Relaxed structures: PtTaNbTe6

Biaxial strain was applied to PtTaNbTe6 in the (001) plane. Positive strain is tensile. Indices refer to the conventional cell of the ordered crystal (Cm). The atoms and the rest of the lattice relaxed, so that the only stress is the imposed one.

PtTaNbTe6 (Cm), -3% biaxial strain in the (001) plane, relaxed in r2SCAN+rVV10:
{"group": "Cm", "cell": {"a": 13.313, "b": 3.478, "c": 11.254, "beta": 115.7}, "sites": [["Nb", "2a", 0.3274, 0, 0.7144], ["Pt", "2a", 0.4993, 0.5, 0.9986], ["Ta", "2a", 0.1738, 0.5, 0.2872], ["Te", "2a", 0.006, 0, 0.7679], ["Te", "2a", 0.1582, 0.5, 0.5414], ["Te", "2a", 0.2173, 0, 0.1222], ["Te", "2a", 0.2815, 0.5, 0.8781], ["Te", "2a", 0.3412, 0, 0.4588], ["Te", "2a", 0.4952, 0.5, 0.2313]]}

PtTaNbTe6 (Cm), -3% biaxial strain in the (001) plane, relaxed in rVV10:
{"group": "Cm", "cell": {"a": 13.403, "b": 3.519, "c": 11.443, "beta": 115.47}, "sites": [["Nb", "2a", 0.3269, 0, 0.7141], ["Pt", "2a", 0.4993, 0.5, 0.9986], ["Ta", "2a", 0.1744, 0.5, 0.2875], ["Te", "2a", 0.0066, 0, 0.7673], ["Te", "2a", 0.1563, 0.5, 0.5411], ["Te", "2a", 0.2195, 0, 0.1233], ["Te", "2a", 0.2793, 0.5, 0.8769], ["Te", "2a", 0.3432, 0, 0.4594], ["Te", "2a", 0.4946, 0.5, 0.2318]]}

PtTaNbTe6 (Cm), -1.5% biaxial strain in the (001) plane, relaxed in r2SCAN+rVV10:
{"group": "Cm", "cell": {"a": 13.518, "b": 3.532, "c": 11.263, "beta": 116.56}, "sites": [["Nb", "2a", 0.328, 0, 0.7154], ["Pt", "2a", 0.4993, 0.5, 0.9986], ["Ta", "2a", 0.1732, 0.5, 0.2862], ["Te", "2a", 0.0038, 0, 0.7673], ["Te", "2a", 0.1606, 0.5, 0.5412], ["Te", "2a", 0.2158, 0, 0.1225], ["Te", "2a", 0.283, 0.5, 0.8777], ["Te", "2a", 0.3388, 0, 0.459], ["Te", "2a", 0.4976, 0.5, 0.232]]}

PtTaNbTe6 (Cm), -1.5% biaxial strain in the (001) plane, relaxed in rVV10:
{"group": "Cm", "cell": {"a": 13.61, "b": 3.574, "c": 11.45, "beta": 116.45}, "sites": [["Nb", "2a", 0.3276, 0, 0.7153], ["Pt", "2a", 0.4993, 0.5, 0.9986], ["Ta", "2a", 0.1737, 0.5, 0.2862], ["Te", "2a", 0.0046, 0, 0.767], ["Te", "2a", 0.1585, 0.5, 0.5408], ["Te", "2a", 0.2184, 0, 0.1237], ["Te", "2a", 0.2804, 0.5, 0.8764], ["Te", "2a", 0.3409, 0, 0.4597], ["Te", "2a", 0.4967, 0.5, 0.2323]]}

PtTaNbTe6 (Cm), +1.5% biaxial strain in the (001) plane, relaxed in r2SCAN+rVV10:
{"group": "Cm", "cell": {"a": 13.93, "b": 3.64, "c": 11.283, "beta": 117.94}, "sites": [["Nb", "2a", 0.3281, 0, 0.7165], ["Pt", "2a", 0.4993, 0.5, 0.9987], ["Ta", "2a", 0.1728, 0.5, 0.2848], ["Te", "2a", 0.0029, 0, 0.234], ["Te", "2a", 0.1652, 0.5, 0.5413], ["Te", "2a", 0.2122, 0, 0.1225], ["Te", "2a", 0.2868, 0.5, 0.8778], ["Te", "2a", 0.3343, 0, 0.4589], ["Te", "2a", 0.4984, 0.5, 0.7655]]}

PtTaNbTe6 (Cm), +1.5% biaxial strain in the (001) plane, relaxed in rVV10:
{"group": "Cm", "cell": {"a": 14.025, "b": 3.683, "c": 11.452, "beta": 117.9}, "sites": [["Nb", "2a", 0.3282, 0, 0.7169], ["Pt", "2a", 0.4993, 0.5, 0.9987], ["Ta", "2a", 0.1729, 0.5, 0.2844], ["Te", "2a", 0.0018, 0, 0.2345], ["Te", "2a", 0.1631, 0.5, 0.541], ["Te", "2a", 0.215, 0, 0.1234], ["Te", "2a", 0.284, 0.5, 0.8767], ["Te", "2a", 0.3363, 0, 0.4595], ["Te", "2a", 0.4995, 0.5, 0.765]]}

PtTaNbTe6 (Cm), +3% biaxial strain in the (001) plane, relaxed in r2SCAN+rVV10:
{"group": "Cm", "cell": {"a": 14.135, "b": 3.694, "c": 11.291, "beta": 118.47}, "sites": [["Nb", "2a", 0.1719, 0.5, 0.283], ["Pt", "2a", 0.0007, 0, 0.0013], ["Ta", "2a", 0.3274, 0, 0.7157], ["Te", "2a", 0.0044, 0, 0.2357], ["Te", "2a", 0.1681, 0.5, 0.5416], ["Te", "2a", 0.2111, 0, 0.1218], ["Te", "2a", 0.2899, 0.5, 0.878], ["Te", "2a", 0.3323, 0, 0.4583], ["Te", "2a", 0.4942, 0.5, 0.7647]]}

PtTaNbTe6 (Cm), +3% biaxial strain in the (001) plane, relaxed in rVV10:
{"group": "Cm", "cell": {"a": 14.232, "b": 3.737, "c": 11.444, "beta": 118.39}, "sites": [["Nb", "2a", 0.3282, 0, 0.7175], ["Pt", "2a", 0.4993, 0.5, 0.9987], ["Ta", "2a", 0.1726, 0.5, 0.2837], ["Te", "2a", 0.0047, 0, 0.2361], ["Te", "2a", 0.1656, 0.5, 0.5416], ["Te", "2a", 0.2128, 0, 0.1226], ["Te", "2a", 0.2862, 0.5, 0.8775], ["Te", "2a", 0.3339, 0, 0.4588], ["Te", "2a", 0.4966, 0.5, 0.7635]]}

PtTaNbTe6 (Cm), +3% biaxial strain in the (001) plane, other dimensions held, relaxed in r2SCAN+rVV10:
{"group": "Cm", "cell": {"a": 14.136, "b": 3.694, "c": 11.346, "beta": 118.02}, "sites": [["Nb", "2a", 0.1726, 0.5, 0.2842], ["Pt", "2a", 0.0007, 0, 0.0013], ["Ta", "2a", 0.3266, 0, 0.7145], ["Te", "2a", 0.0048, 0, 0.2351], ["Te", "2a", 0.1681, 0.5, 0.542], ["Te", "2a", 0.2105, 0, 0.1222], ["Te", "2a", 0.2906, 0.5, 0.8776], ["Te", "2a", 0.3323, 0, 0.458], ["Te", "2a", 0.4938, 0.5, 0.7653]]}

PtTaNbTe6 (Cm), +3% biaxial strain in the (001) plane, other dimensions held, relaxed in rVV10:
{"group": "Cm", "cell": {"a": 14.232, "b": 3.737, "c": 11.528, "beta": 117.97}, "sites": [["Nb", "2a", 0.3272, 0, 0.7161], ["Pt", "2a", 0.4992, 0.5, 0.9987], ["Ta", "2a", 0.1737, 0.5, 0.2852], ["Te", "2a", 0.0052, 0, 0.235], ["Te", "2a", 0.1655, 0.5, 0.5415], ["Te", "2a", 0.2122, 0, 0.1235], ["Te", "2a", 0.2867, 0.5, 0.8766], ["Te", "2a", 0.3341, 0, 0.4588], ["Te", "2a", 0.4961, 0.5, 0.7646]]}
